Relaxed structures from a DFT study of these cases:
- Mo(CO)6 adsorbed on TiN(111), with a full layer of F in the places of the next N
- the reaction Mo(CO)6 → Mo(CO)5* + CO on TiN(111), with a full layer of F in the places of the next N

They can include metastable forms and reference structures, such as a clean host or a free molecule. Learned potentials proposed many of the starting structures, and made any amorphous part.

A slab (C6F12MoN36O18Ti48), relaxed in r2SCAN+rVV10 with the first 48 atoms held:
121
Lattice="10.3475 0 0 -5.1737 8.9612 0 0 0 30" pbc="T T F"
O 1.725 0 6
O 6.898 0 6
O -0.862 1.494 6
O 4.312 1.494 6
O 1.725 2.987 6
O 6.898 2.987 6
O -0.862 4.481 6
O 4.312 4.481 6
O -3.449 5.974 6
O 1.725 5.974 6
O -0.862 7.468 6
O 4.312 7.468 6
Ti 3.449 0 6.95
Ti 8.623 0 6.95
Ti 0.862 1.494 6.95
Ti 6.036 1.494 6.95
Ti -1.725 2.987 6.95
Ti 3.449 2.987 6.95
Ti 0.862 4.481 6.95
Ti 6.036 4.481 6.95
Ti -1.725 5.974 6.95
Ti 3.449 5.974 6.95
Ti -4.312 7.468 6.95
Ti 0.862 7.468 6.95
N 0 0 8.17
N 5.174 0 8.17
N 2.587 1.494 8.17
N 7.761 1.494 8.17
N 0 2.987 8.17
N 5.174 2.987 8.17
N -2.587 4.481 8.17
N 2.587 4.481 8.17
N 0 5.974 8.17
N 5.174 5.974 8.17
N -2.587 7.468 8.17
N 2.587 7.468 8.17
Ti 1.725 0 9.389
Ti 6.898 0 9.389
Ti -0.862 1.494 9.389
Ti 4.312 1.494 9.389
Ti 1.725 2.987 9.389
Ti 6.898 2.987 9.389
Ti -0.862 4.481 9.389
Ti 4.312 4.481 9.389
Ti -3.449 5.974 9.389
Ti 1.725 5.974 9.389
Ti -0.862 7.468 9.389
Ti 4.312 7.468 9.389
N 3.45 0 10.62
N 8.623 0 10.622
N 0.862 1.494 10.619
N 6.035 1.493 10.619
N -1.724 2.987 10.619
N 3.449 2.987 10.623
N 0.862 4.48 10.619
N 6.035 4.48 10.62
N -1.725 5.974 10.622
N 3.45 5.973 10.619
N 0.861 7.468 10.619
N 6.036 7.466 10.619
Ti 0.004 0 11.869
Ti 5.174 0.002 11.869
Ti 2.586 1.492 11.87
Ti 7.759 1.497 11.868
Ti 0.002 2.989 11.868
Ti 5.178 2.988 11.87
Ti 2.585 4.484 11.871
Ti 7.759 4.479 11.869
Ti 0.004 5.974 11.869
Ti 5.175 5.975 11.868
Ti -2.589 7.471 11.868
Ti 2.586 7.466 11.868
N 6.896 0 13.078
N -0.861 1.493 13.084
N 4.312 1.49 13.083
N 1.721 2.987 13.082
N 6.897 2.986 13.072
N -0.86 4.477 13.08
N 4.313 4.481 13.088
N 1.723 5.971 13.072
N 6.894 5.973 13.08
N -0.861 7.47 13.085
N 4.312 7.465 13.079
N -3.449 8.959 13.072
Ti 3.436 0 14.17
Ti 0.871 1.482 14.165
Ti 6.04 1.498 14.165
Ti 3.445 2.98 14.168
Ti 8.61 2.985 14.162
Ti 0.865 4.484 14.17
Ti 6.044 4.469 14.17
Ti -1.729 5.968 14.159
Ti 3.435 5.975 14.166
Ti -4.31 7.472 14.162
Ti 0.872 7.458 14.162
Ti 3.445 8.954 14.164
F 10.345 -0.001 15.42
F 2.585 1.497 15.425
F 7.764 1.493 15.421
F -0.007 2.978 15.4
F 5.172 2.985 15.417
F -2.568 4.483 15.427
F 2.592 4.481 15.418
F -0.011 5.989 15.419
F 5.17 5.982 15.4
F -2.593 7.451 15.42
F 2.587 7.471 15.428
F 0.01 8.958 15.4
O 0.531 4.481 17.836
O -1.56 8.652 17.847
O 6.221 4.759 17.852
C -0.287 5.019 18.423
C 7.1 5.199 18.432
C -1.612 7.672 18.43
Mo -1.711 5.962 19.569
C -1.821 4.288 20.753
C -0.208 6.703 20.755
C -3.099 6.888 20.765
O -1.887 3.359 21.412
O 0.626 7.114 21.416
O -3.869 7.404 21.431

A slab (C6F12MoN36O18Ti48), relaxed in r2SCAN+rVV10 with the first 48 atoms held:
121
Lattice="10.3475 0 0 -5.1737 8.9612 0 0 0 30" pbc="T T F"
O 1.725 0 6
O 6.898 0 6
O -0.862 1.494 6
O 4.312 1.494 6
O 1.725 2.987 6
O 6.898 2.987 6
O -0.862 4.481 6
O 4.312 4.481 6
O -3.449 5.974 6
O 1.725 5.974 6
O -0.862 7.468 6
O 4.312 7.468 6
Ti 3.449 0 6.95
Ti 8.623 0 6.95
Ti 0.862 1.494 6.95
Ti 6.036 1.494 6.95
Ti -1.725 2.987 6.95
Ti 3.449 2.987 6.95
Ti 0.862 4.481 6.95
Ti 6.036 4.481 6.95
Ti -1.725 5.974 6.95
Ti 3.449 5.974 6.95
Ti -4.312 7.468 6.95
Ti 0.862 7.468 6.95
N 0 0 8.17
N 5.174 0 8.17
N 2.587 1.494 8.17
N 7.761 1.494 8.17
N 0 2.987 8.17
N 5.174 2.987 8.17
N -2.587 4.481 8.17
N 2.587 4.481 8.17
N 0 5.974 8.17
N 5.174 5.974 8.17
N -2.587 7.468 8.17
N 2.587 7.468 8.17
Ti 1.725 0 9.389
Ti 6.898 0 9.389
Ti -0.862 1.494 9.389
Ti 4.312 1.494 9.389
Ti 1.725 2.987 9.389
Ti 6.898 2.987 9.389
Ti -0.862 4.481 9.389
Ti 4.312 4.481 9.389
Ti -3.449 5.974 9.389
Ti 1.725 5.974 9.389
Ti -0.862 7.468 9.389
Ti 4.312 7.468 9.389
N 3.449 0 10.621
N 8.623 0 10.62
N 0.862 1.493 10.619
N 6.036 1.493 10.62
N -1.725 2.987 10.621
N 3.45 2.987 10.619
N 0.862 4.481 10.62
N 6.036 4.48 10.619
N -1.724 5.974 10.619
N 3.449 5.974 10.621
N -4.312 7.468 10.62
N 0.862 7.467 10.62
Ti 0 0.001 11.87
Ti 5.175 0 11.872
Ti 2.587 1.496 11.867
Ti 7.761 1.493 11.869
Ti 0.002 2.988 11.869
Ti 5.174 2.988 11.869
Ti -2.587 4.483 11.87
Ti 2.587 4.48 11.87
Ti 0 5.977 11.867
Ti 5.175 5.975 11.867
Ti -2.586 7.468 11.869
Ti 2.587 7.47 11.87
N 1.723 -0.001 13.082
N 4.311 1.493 13.083
N 9.485 1.491 13.08
N 1.724 2.985 13.073
N 6.898 2.985 13.081
N -0.863 4.481 13.082
N 4.311 4.478 13.08
N 1.723 5.974 13.083
N 6.898 5.972 13.075
N -0.862 7.467 13.079
N 4.309 7.467 13.081
N 1.724 8.959 13.078
Ti 0.863 1.497 14.164
Ti 6.039 1.486 14.168
Ti 3.441 2.984 14.164
Ti 8.623 2.98 14.166
Ti 0.863 4.471 14.164
Ti 6.035 4.48 14.162
Ti -1.729 5.976 14.162
Ti 3.45 5.969 14.166
Ti 0.86 7.468 14.168
Ti 6.034 7.458 14.162
Ti -1.726 8.957 14.166
Ti 3.441 8.96 14.168
F 0.007 0.005 15.405
F 5.172 0.003 15.418
F 2.587 1.492 15.42
F 7.764 1.494 15.42
F -0.001 2.988 15.422
F 5.166 2.99 15.406
F -2.58 4.493 15.416
F 2.588 4.481 15.422
F 0.002 5.965 15.407
F 5.181 5.963 15.422
F -2.601 7.468 15.421
F 2.586 7.464 15.415
O 6.774 3.279 17.86
O -1.042 7.208 17.862
O 4.629 7.443 17.862
C 6.818 4.264 18.436
C -1.919 6.758 18.437
C 5.458 6.909 18.438
Mo -3.447 5.977 19.572
C -2.051 5.07 20.77
C 5.411 5.217 20.763
C -3.357 7.647 20.761
O -1.276 4.566 21.44
O 4.586 4.797 21.43
O -3.304 8.573 21.427

A slab (C6F12MoN36O18Ti48), relaxed in r2SCAN+rVV10 with the first 48 atoms held:
121
Lattice="10.3475 0 0 -5.1737 8.9612 0 0 0 30" pbc="T T F"
O 1.725 0 6
O 6.898 0 6
O -0.862 1.494 6
O 4.312 1.494 6
O 1.725 2.987 6
O 6.898 2.987 6
O -0.862 4.481 6
O 4.312 4.481 6
O -3.449 5.974 6
O 1.725 5.974 6
O -0.862 7.468 6
O 4.312 7.468 6
Ti 3.449 0 6.95
Ti 8.623 0 6.95
Ti 0.862 1.494 6.95
Ti 6.036 1.494 6.95
Ti -1.725 2.987 6.95
Ti 3.449 2.987 6.95
Ti 0.862 4.481 6.95
Ti 6.036 4.481 6.95
Ti -1.725 5.974 6.95
Ti 3.449 5.974 6.95
Ti -4.312 7.468 6.95
Ti 0.862 7.468 6.95
N 0 0 8.17
N 5.174 0 8.17
N 2.587 1.494 8.17
N 7.761 1.494 8.17
N 0 2.987 8.17
N 5.174 2.987 8.17
N -2.587 4.481 8.17
N 2.587 4.481 8.17
N 0 5.974 8.17
N 5.174 5.974 8.17
N -2.587 7.468 8.17
N 2.587 7.468 8.17
Ti 1.725 0 9.389
Ti 6.898 0 9.389
Ti -0.862 1.494 9.389
Ti 4.312 1.494 9.389
Ti 1.725 2.987 9.389
Ti 6.898 2.987 9.389
Ti -0.862 4.481 9.389
Ti 4.312 4.481 9.389
Ti -3.449 5.974 9.389
Ti 1.725 5.974 9.389
Ti -0.862 7.468 9.389
Ti 4.312 7.468 9.389
N 3.45 0 10.62
N 8.623 0.001 10.622
N 0.862 1.494 10.621
N 6.036 1.492 10.618
N -1.724 2.986 10.619
N 3.449 2.987 10.623
N 0.862 4.48 10.618
N 6.035 4.481 10.621
N -1.725 5.975 10.623
N 3.45 5.973 10.619
N 0.861 7.468 10.62
N 6.035 7.467 10.618
Ti 5.175 0.003 11.87
Ti 2.587 1.491 11.872
Ti 7.757 1.498 11.87
Ti 0.001 2.991 11.866
Ti 5.179 2.985 11.865
Ti -2.586 4.478 11.87
Ti 2.584 4.485 11.869
Ti 0.004 5.973 11.872
Ti 5.174 5.977 11.87
Ti -2.591 7.473 11.865
Ti 2.587 7.466 11.866
Ti -5.169 8.96 11.869
N 6.895 0.003 13.081
N -0.863 1.495 13.088
N 4.314 1.489 13.079
N 1.722 2.989 13.082
N 6.899 2.982 13.071
N -0.86 4.478 13.079
N 4.311 4.483 13.089
N 1.722 5.969 13.07
N 6.893 5.975 13.082
N -0.862 7.469 13.089
N 4.315 7.464 13.078
N -3.452 8.959 13.071
Ti 3.431 0.002 14.165
Ti 0.87 1.485 14.166
Ti 6.033 1.502 14.169
Ti 3.45 2.977 14.164
Ti 8.611 2.996 14.166
Ti 0.862 4.484 14.169
Ti 6.047 4.462 14.166
Ti -1.731 5.965 14.164
Ti 3.431 5.983 14.164
Ti -4.309 7.475 14.169
Ti 0.878 7.457 14.164
Ti 3.446 8.947 14.163
F 10.339 0.011 15.417
F 2.588 1.498 15.428
F 7.773 1.491 15.409
F -0.001 2.985 15.407
F 5.169 2.99 15.425
F -2.586 4.485 15.432
F 2.601 4.479 15.411
F -0.008 5.988 15.413
F 5.169 5.963 15.394
F -2.583 7.465 15.419
F -0.007 8.95 15.397
F 2.588 7.472 15.45
O 6.386 0.782 17.883
O 1.193 5.072 17.878
O 5.209 7.42 17.889
C 1.675 5.921 18.47
C 4.232 7.412 18.479
C 1.682 8.89 18.478
Mo 2.524 7.401 19.622
C 3.372 5.95 20.799
C 0.851 7.392 20.814
C 3.363 8.838 20.822
O 9.006 0.672 21.492
O 3.853 5.148 21.454
O -0.076 7.386 21.481

A slab (C6F12MoN36O18Ti48), relaxed in r2SCAN+rVV10 with the first 48 atoms held:
121
Lattice="10.3475 0 0 -5.1737 8.9612 0 0 0 30" pbc="T T F"
O 1.725 0 6
O 6.898 0 6
O -0.862 1.494 6
O 4.312 1.494 6
O 1.725 2.987 6
O 6.898 2.987 6
O -0.862 4.481 6
O 4.312 4.481 6
O -3.449 5.974 6
O 1.725 5.974 6
O -0.862 7.468 6
O 4.312 7.468 6
Ti 3.449 0 6.95
Ti 8.623 0 6.95
Ti 0.862 1.494 6.95
Ti 6.036 1.494 6.95
Ti -1.725 2.987 6.95
Ti 3.449 2.987 6.95
Ti 0.862 4.481 6.95
Ti 6.036 4.481 6.95
Ti -1.725 5.974 6.95
Ti 3.449 5.974 6.95
Ti -4.312 7.468 6.95
Ti 0.862 7.468 6.95
N 0 0 8.17
N 5.174 0 8.17
N 2.587 1.494 8.17
N 7.761 1.494 8.17
N 0 2.987 8.17
N 5.174 2.987 8.17
N -2.587 4.481 8.17
N 2.587 4.481 8.17
N 0 5.974 8.17
N 5.174 5.974 8.17
N -2.587 7.468 8.17
N 2.587 7.468 8.17
Ti 1.725 0 9.389
Ti 6.898 0 9.389
Ti -0.862 1.494 9.389
Ti 4.312 1.494 9.389
Ti 1.725 2.987 9.389
Ti 6.898 2.987 9.389
Ti -0.862 4.481 9.389
Ti 4.312 4.481 9.389
Ti -3.449 5.974 9.389
Ti 1.725 5.974 9.389
Ti -0.862 7.468 9.389
Ti 4.312 7.468 9.389
N 8.622 0 10.619
N 0.862 1.493 10.622
N 6.037 1.493 10.62
N 3.448 2.988 10.619
N 8.622 2.986 10.618
N 0.863 4.481 10.62
N 6.036 4.48 10.622
N -1.725 5.975 10.62
N 3.448 5.973 10.619
N -4.31 7.467 10.619
N 0.862 7.467 10.623
N -1.725 8.96 10.619
Ti 5.172 0.004 11.87
Ti 2.592 1.494 11.868
Ti 7.761 1.495 11.869
Ti -0.002 2.991 11.868
Ti 5.172 2.985 11.869
Ti -2.582 4.481 11.868
Ti 2.588 4.483 11.869
Ti -0.002 5.972 11.871
Ti 5.171 5.978 11.869
Ti -2.585 7.469 11.868
Ti 2.592 7.468 11.87
Ti 5.172 8.959 11.869
N 6.899 0.002 13.089
N 4.311 1.492 13.068
N 9.482 1.492 13.081
N 1.725 2.989 13.085
N 6.9 2.982 13.082
N -0.864 4.48 13.068
N 4.306 4.48 13.082
N -3.447 5.976 13.086
N 1.727 5.971 13.085
N -0.866 7.467 13.084
N 4.31 7.465 13.068
N -3.447 8.959 13.081
Ti 3.455 0.008 14.166
Ti 0.858 1.488 14.165
Ti 6.018 1.493 14.17
Ti -1.717 2.993 14.162
Ti 3.456 2.972 14.163
Ti 0.844 4.48 14.166
Ti 6.032 4.475 14.159
Ti -1.716 5.959 14.17
Ti 3.454 5.982 14.17
Ti 0.859 7.462 14.168
Ti 6.019 7.47 14.162
Ti 3.459 8.945 14.166
F 0.004 0.003 15.429
F 2.583 1.496 15.422
F 7.77 1.495 15.395
F 0.001 2.984 15.424
F 5.168 3.006 15.428
F 2.583 4.47 15.395
F 7.748 4.467 15.421
F 0.005 5.975 15.426
F 5.194 5.971 15.422
F -2.594 7.474 15.395
F 2.584 7.472 15.42
F -0.001 8.957 15.421
O 6.185 1.776 17.847
O 3.626 5.694 17.845
O -2.051 5.955 17.846
C 6.132 2.761 18.421
C 4.503 5.247 18.422
C -2.876 5.415 18.422
Mo 6.036 4.474 19.557
C 4.641 3.555 20.75
C 7.528 3.725 20.75
C 5.936 6.142 20.749
O 3.868 3.046 21.417
O 8.358 3.312 21.416
O 5.879 7.065 21.418

A slab (C6F12MoN36O18Ti48), relaxed in r2SCAN+rVV10 with the first 48 atoms held:
121
Lattice="10.3475 0 0 -5.1737 8.9612 0 0 0 30" pbc="T T F"
O 1.725 0 6
O 6.898 0 6
O -0.862 1.494 6
O 4.312 1.494 6
O 1.725 2.987 6
O 6.898 2.987 6
O -0.862 4.481 6
O 4.312 4.481 6
O -3.449 5.974 6
O 1.725 5.974 6
O -0.862 7.468 6
O 4.312 7.468 6
Ti 3.449 0 6.95
Ti 8.623 0 6.95
Ti 0.862 1.494 6.95
Ti 6.036 1.494 6.95
Ti -1.725 2.987 6.95
Ti 3.449 2.987 6.95
Ti 0.862 4.481 6.95
Ti 6.036 4.481 6.95
Ti -1.725 5.974 6.95
Ti 3.449 5.974 6.95
Ti -4.312 7.468 6.95
Ti 0.862 7.468 6.95
N 0 0 8.17
N 5.174 0 8.17
N 2.587 1.494 8.17
N 7.761 1.494 8.17
N 0 2.987 8.17
N 5.174 2.987 8.17
N -2.587 4.481 8.17
N 2.587 4.481 8.17
N 0 5.974 8.17
N 5.174 5.974 8.17
N -2.587 7.468 8.17
N 2.587 7.468 8.17
Ti 1.725 0 9.389
Ti 6.898 0 9.389
Ti -0.862 1.494 9.389
Ti 4.312 1.494 9.389
Ti 1.725 2.987 9.389
Ti 6.898 2.987 9.389
Ti -0.862 4.481 9.389
Ti 4.312 4.481 9.389
Ti -3.449 5.974 9.389
Ti 1.725 5.974 9.389
Ti -0.862 7.468 9.389
Ti 4.312 7.468 9.389
N 3.45 0 10.619
N 8.623 0 10.62
N 0.862 1.493 10.62
N 6.036 1.493 10.62
N -1.725 2.986 10.62
N 3.448 2.987 10.62
N 0.862 4.48 10.62
N 6.036 4.481 10.62
N -1.724 5.973 10.62
N 3.449 5.973 10.62
N -4.312 7.467 10.62
N 0.862 7.467 10.62
Ti 0.001 0.001 11.871
Ti 5.174 0.001 11.87
Ti 2.587 1.494 11.871
Ti 7.761 1.495 11.871
Ti 0 2.988 11.865
Ti 5.174 2.989 11.865
Ti -2.586 4.481 11.87
Ti 2.587 4.482 11.871
Ti 0.001 5.975 11.872
Ti 5.174 5.976 11.871
Ti -2.585 7.469 11.865
Ti 2.588 7.468 11.865
N 1.725 0 13.078
N 6.897 0 13.081
N 4.309 1.492 13.078
N 9.484 1.491 13.082
N 1.725 2.985 13.08
N 6.899 2.987 13.078
N -0.864 4.479 13.078
N 4.31 4.481 13.082
N 1.724 5.972 13.079
N 6.898 5.972 13.08
N -0.861 7.467 13.082
N 4.312 7.466 13.079
Ti 0.86 1.491 14.166
Ti 6.03 1.497 14.161
Ti -1.725 2.985 14.166
Ti 3.451 2.982 14.166
Ti 0.857 4.473 14.162
Ti 6.034 4.473 14.166
Ti -1.727 5.972 14.166
Ti 3.444 5.976 14.166
Ti -4.308 7.466 14.161
Ti 0.865 7.463 14.166
Ti -1.729 8.957 14.166
Ti 3.446 8.952 14.166
F 5.179 0.009 15.409
F 2.587 1.494 15.418
F 7.75 1.493 15.409
F 0.001 2.987 15.418
F 5.174 2.987 15.422
F -2.587 4.481 15.419
F 2.577 4.48 15.41
F 0.005 5.966 15.412
F 5.18 5.983 15.408
F -2.587 7.467 15.419
F 2.587 7.468 15.44
F -5.169 8.952 15.412
O 9.123 0.867 17.889
O 3.942 5.169 17.893
O -0.07 7.483 17.898
C 8.638 0.019 18.479
C 3.463 6.02 18.484
C 0.906 7.491 18.491
Mo 2.617 7.503 19.631
C 1.794 6.057 20.833
C 4.298 7.514 20.81
C 1.78 8.953 20.818
O 6.487 0.795 21.482
O 1.337 5.258 21.507
O 5.233 7.522 21.463

A slab (C6F12MoN36O18Ti48), relaxed in r2SCAN+rVV10 with the first 48 atoms held:
121
Lattice="10.3475 0 0 -5.1737 8.9612 0 0 0 30" pbc="T T F"
O 1.725 0 6
O 6.898 0 6
O -0.862 1.494 6
O 4.312 1.494 6
O 1.725 2.987 6
O 6.898 2.987 6
O -0.862 4.481 6
O 4.312 4.481 6
O -3.449 5.974 6
O 1.725 5.974 6
O -0.862 7.468 6
O 4.312 7.468 6
Ti 3.449 0 6.95
Ti 8.623 0 6.95
Ti 0.862 1.494 6.95
Ti 6.036 1.494 6.95
Ti -1.725 2.987 6.95
Ti 3.449 2.987 6.95
Ti 0.862 4.481 6.95
Ti 6.036 4.481 6.95
Ti -1.725 5.974 6.95
Ti 3.449 5.974 6.95
Ti -4.312 7.468 6.95
Ti 0.862 7.468 6.95
N 0 0 8.17
N 5.174 0 8.17
N 2.587 1.494 8.17
N 7.761 1.494 8.17
N 0 2.987 8.17
N 5.174 2.987 8.17
N -2.587 4.481 8.17
N 2.587 4.481 8.17
N 0 5.974 8.17
N 5.174 5.974 8.17
N -2.587 7.468 8.17
N 2.587 7.468 8.17
Ti 1.725 0 9.389
Ti 6.898 0 9.389
Ti -0.862 1.494 9.389
Ti 4.312 1.494 9.389
Ti 1.725 2.987 9.389
Ti 6.898 2.987 9.389
Ti -0.862 4.481 9.389
Ti 4.312 4.481 9.389
Ti -3.449 5.974 9.389
Ti 1.725 5.974 9.389
Ti -0.862 7.468 9.389
Ti 4.312 7.468 9.389
N 8.623 0 10.62
N 0.861 1.493 10.622
N 6.036 1.494 10.618
N -1.724 2.986 10.62
N 3.449 2.988 10.62
N 0.862 4.48 10.618
N 6.035 4.48 10.622
N -1.724 5.975 10.62
N 3.449 5.973 10.62
N -4.311 7.467 10.618
N 0.862 7.467 10.622
N -1.725 8.96 10.62
Ti 5.175 0.006 11.866
Ti 2.589 1.495 11.869
Ti 7.759 1.494 11.869
Ti 0.002 2.992 11.871
Ti 5.174 2.984 11.871
Ti -2.584 4.482 11.866
Ti 2.584 4.481 11.866
Ti 0.001 5.971 11.87
Ti 5.175 5.979 11.87
Ti -2.589 7.468 11.87
Ti 2.589 7.469 11.871
Ti -5.173 8.958 11.866
N 6.898 0.003 13.08
N 4.313 1.494 13.073
N 9.483 1.493 13.088
N 1.723 2.989 13.08
N 6.896 2.982 13.079
N -0.859 4.48 13.072
N 4.31 4.48 13.088
N -3.451 5.977 13.079
N 1.722 5.97 13.08
N -0.864 7.467 13.088
N 4.313 7.466 13.073
N -3.449 8.956 13.079
Ti 3.449 0.012 14.165
Ti 0.87 1.487 14.164
Ti 6.027 1.488 14.169
Ti -1.73 2.999 14.163
Ti 3.443 2.973 14.166
Ti 0.856 4.477 14.17
Ti 6.046 4.478 14.164
Ti -1.729 5.956 14.163
Ti 3.443 5.982 14.165
Ti 0.869 7.468 14.165
Ti 6.026 7.466 14.169
Ti 3.449 8.944 14.165
F -0.001 0.005 15.418
F 2.585 1.494 15.431
F 7.773 1.495 15.402
F -0.007 2.973 15.41
F 5.17 2.999 15.412
F -2.588 4.482 15.447
F 2.59 4.481 15.409
F -0.006 5.987 15.412
F 5.168 5.963 15.411
F -2.575 7.469 15.4
F 2.585 7.468 15.43
F -0.001 8.957 15.419
O 6.464 2.135 17.927
O 0.161 4.444 17.882
O -3.903 6.783 17.886
C 6.96 2.99 18.499
C -0.819 4.462 18.466
C -3.396 5.947 18.475
Mo -2.521 4.48 19.621
C -1.675 3.038 20.812
C 6.168 4.489 20.832
C -1.666 5.939 20.787
O -1.19 6.747 21.436
O -1.209 2.233 21.472
O 5.25 4.49 21.51

A slab (C5F12MoN36O17Ti48), relaxed in r2SCAN+rVV10 with the first 48 atoms held:
119
Lattice="10.3475 0 0 -5.1737 8.9612 0 0 0 30" pbc="T T F"
O 1.725 0 6
O 6.898 0 6
O -0.862 1.494 6
O 4.311 1.494 6
O 1.725 2.987 6
O 6.898 2.987 6
O -0.862 4.481 6
O 4.311 4.481 6
O -3.449 5.974 6
O 1.725 5.974 6
O -0.862 7.468 6
O 4.312 7.468 6
Ti 3.449 0 6.95
Ti 8.623 0 6.95
Ti 0.862 1.494 6.95
Ti 6.036 1.494 6.95
Ti -1.725 2.987 6.95
Ti 3.449 2.987 6.95
Ti 0.862 4.481 6.95
Ti 6.036 4.481 6.95
Ti -1.725 5.974 6.95
Ti 3.449 5.974 6.95
Ti -4.311 7.468 6.95
Ti 0.862 7.468 6.95
N 0 0 8.169
N 5.174 0 8.169
N 2.587 1.494 8.169
N 7.761 1.494 8.169
N 0 2.987 8.169
N 5.174 2.987 8.169
N -2.587 4.481 8.169
N 2.587 4.481 8.169
N 0 5.974 8.169
N 5.174 5.974 8.169
N -2.587 7.468 8.169
N 2.587 7.468 8.169
Ti 1.725 0 9.389
Ti 6.898 0 9.389
Ti -0.862 1.494 9.389
Ti 4.311 1.494 9.389
Ti 1.725 2.987 9.389
Ti 6.898 2.987 9.389
Ti -0.862 4.481 9.389
Ti 4.311 4.481 9.389
Ti -3.449 5.974 9.389
Ti 1.725 5.974 9.389
Ti -0.862 7.468 9.389
Ti 4.312 7.468 9.389
N 8.623 0 10.623
N 0.86 1.494 10.622
N 6.035 1.493 10.617
N -1.724 2.987 10.618
N 3.449 2.988 10.623
N 0.863 4.479 10.617
N 6.035 4.481 10.622
N -1.726 5.975 10.622
N 3.449 5.973 10.619
N -4.312 7.467 10.618
N 0.862 7.469 10.621
N -1.724 8.959 10.619
Ti 5.173 0.006 11.872
Ti 2.588 1.49 11.86
Ti 7.758 1.499 11.861
Ti 0 2.992 11.871
Ti 5.177 2.983 11.874
Ti 2.583 4.484 11.872
Ti 7.761 4.478 11.873
Ti 0.004 5.972 11.859
Ti 5.173 5.979 11.862
Ti -2.591 7.473 11.872
Ti 2.589 7.465 11.873
Ti -5.169 8.957 11.874
N 6.895 0.001 13.086
N -0.861 1.496 13.091
N 4.315 1.49 13.076
N 1.721 2.99 13.088
N 6.897 2.985 13.067
N -0.863 4.474 13.071
N 4.309 4.481 13.092
N 1.728 5.97 13.066
N 6.896 5.976 13.088
N -0.865 7.473 13.089
N 4.312 7.465 13.075
N -3.451 8.954 13.07
Ti 3.432 0.012 14.162
Ti 0.874 1.476 14.164
Ti 6.04 1.506 14.166
Ti 3.451 2.97 14.164
Ti 8.6 2.993 14.168
Ti 0.85 4.502 14.162
Ti 6.045 4.469 14.171
Ti -1.715 5.956 14.166
Ti 3.44 5.987 14.17
Ti 0.872 7.442 14.166
Ti 6.025 7.47 14.171
Ti 3.447 8.949 14.17
F -0.001 0.011 15.423
F 7.763 1.49 15.41
F 0.003 2.987 15.378
F 5.168 2.985 15.422
F -2.586 4.486 15.426
F 2.579 4.475 15.394
F -0.003 5.978 15.428
F 5.173 5.97 15.399
F -2.574 7.466 15.395
F 2.584 7.473 15.426
F -0.003 8.955 15.378
F 2.586 1.502 15.512
Mo 2.59 1.52 17.956
C 3.436 3.384 18.003
C -3.433 8.617 17.997
C 4.468 0.718 18.078
C 0.723 2.348 18.088
O 3.922 4.416 18.094
O -3.921 7.585 18.078
O 5.517 0.297 18.264
O -0.311 2.801 18.28
C 2.592 1.518 19.899
O 2.595 1.517 21.049

A slab (C5F12MoN36O17Ti48), relaxed in r2SCAN+rVV10 with the first 48 atoms held:
119
Lattice="10.3475 0 0 -5.1737 8.9612 0 0 0 30" pbc="T T F"
O 1.725 0 6
O 6.898 0 6
O -0.862 1.494 6
O 4.312 1.494 6
O 1.725 2.987 6
O 6.898 2.987 6
O -0.862 4.481 6
O 4.312 4.481 6
O -3.449 5.974 6
O 1.725 5.974 6
O -0.862 7.468 6
O 4.312 7.468 6
Ti 3.449 0 6.95
Ti 8.623 0 6.95
Ti 0.862 1.494 6.95
Ti 6.036 1.494 6.95
Ti -1.725 2.987 6.95
Ti 3.449 2.987 6.95
Ti 0.862 4.481 6.95
Ti 6.036 4.481 6.95
Ti -1.725 5.974 6.95
Ti 3.449 5.974 6.95
Ti -4.312 7.468 6.95
Ti 0.862 7.468 6.95
N 0 0 8.169
N 5.174 0 8.169
N 2.587 1.494 8.169
N 7.761 1.494 8.169
N 0 2.987 8.169
N 5.174 2.987 8.169
N -2.587 4.481 8.169
N 2.587 4.481 8.169
N 0 5.974 8.169
N 5.174 5.974 8.169
N -2.587 7.468 8.169
N 2.587 7.468 8.169
Ti 1.725 0 9.389
Ti 6.898 0 9.389
Ti -0.862 1.494 9.389
Ti 4.312 1.494 9.389
Ti 1.725 2.987 9.389
Ti 6.898 2.987 9.389
Ti -0.862 4.481 9.389
Ti 4.312 4.481 9.389
Ti -3.449 5.974 9.389
Ti 1.725 5.974 9.389
Ti -0.862 7.468 9.389
Ti 4.312 7.468 9.389
N 8.622 0.001 10.621
N 0.862 1.494 10.623
N 6.037 1.493 10.619
N -1.724 2.986 10.618
N 3.449 2.988 10.621
N 0.863 4.479 10.618
N 6.036 4.48 10.623
N -1.726 5.975 10.62
N 3.448 5.973 10.618
N -4.311 7.467 10.618
N 0.862 7.469 10.622
N -1.724 8.959 10.619
Ti 5.172 0.006 11.872
Ti 2.592 1.492 11.864
Ti 7.761 1.497 11.864
Ti -0.001 2.991 11.872
Ti 5.174 2.982 11.872
Ti -2.582 4.48 11.872
Ti 2.586 4.483 11.87
Ti 0 5.971 11.862
Ti 5.171 5.979 11.862
Ti -2.589 7.471 11.87
Ti 2.592 7.468 11.872
Ti -5.172 8.958 11.871
N 6.899 0.003 13.087
N 4.315 1.491 13.066
N 9.483 1.494 13.091
N 1.724 2.99 13.087
N 6.899 2.982 13.081
N -0.863 4.476 13.062
N 4.307 4.479 13.09
N -3.449 5.977 13.083
N 1.727 5.969 13.077
N -0.868 7.47 13.089
N 4.31 7.467 13.062
N -3.449 8.955 13.082
Ti 3.451 0.016 14.162
Ti 0.864 1.485 14.164
Ti 6.024 1.495 14.17
Ti -1.73 3.002 14.171
Ti 3.457 2.966 14.163
Ti 0.84 4.489 14.162
Ti 6.042 4.477 14.168
Ti -1.715 5.948 14.166
Ti 3.452 5.994 14.167
Ti 0.868 7.455 14.166
Ti 6.012 7.463 14.163
Ti 3.454 8.942 14.171
F 0.008 0.001 15.421
F 7.762 1.492 15.39
F 0.008 2.989 15.408
F 5.168 2.999 15.42
F 2.586 4.478 15.375
F 7.756 4.485 15.426
F 0.001 5.979 15.422
F 5.176 5.969 15.414
F -2.586 7.467 15.373
F 2.582 7.469 15.425
F -0.004 8.949 15.408
F 2.579 1.496 15.505
C 0.535 1.541 17.998
Mo 2.584 1.497 17.95
C 4.63 1.454 17.983
O 5.772 1.433 18.056
O -0.606 1.562 18.082
C 2.642 3.537 18.091
C -2.636 8.418 18.088
O 2.681 4.663 18.297
O -2.658 7.291 18.293
C 2.596 1.496 19.893
O 2.606 1.496 21.043
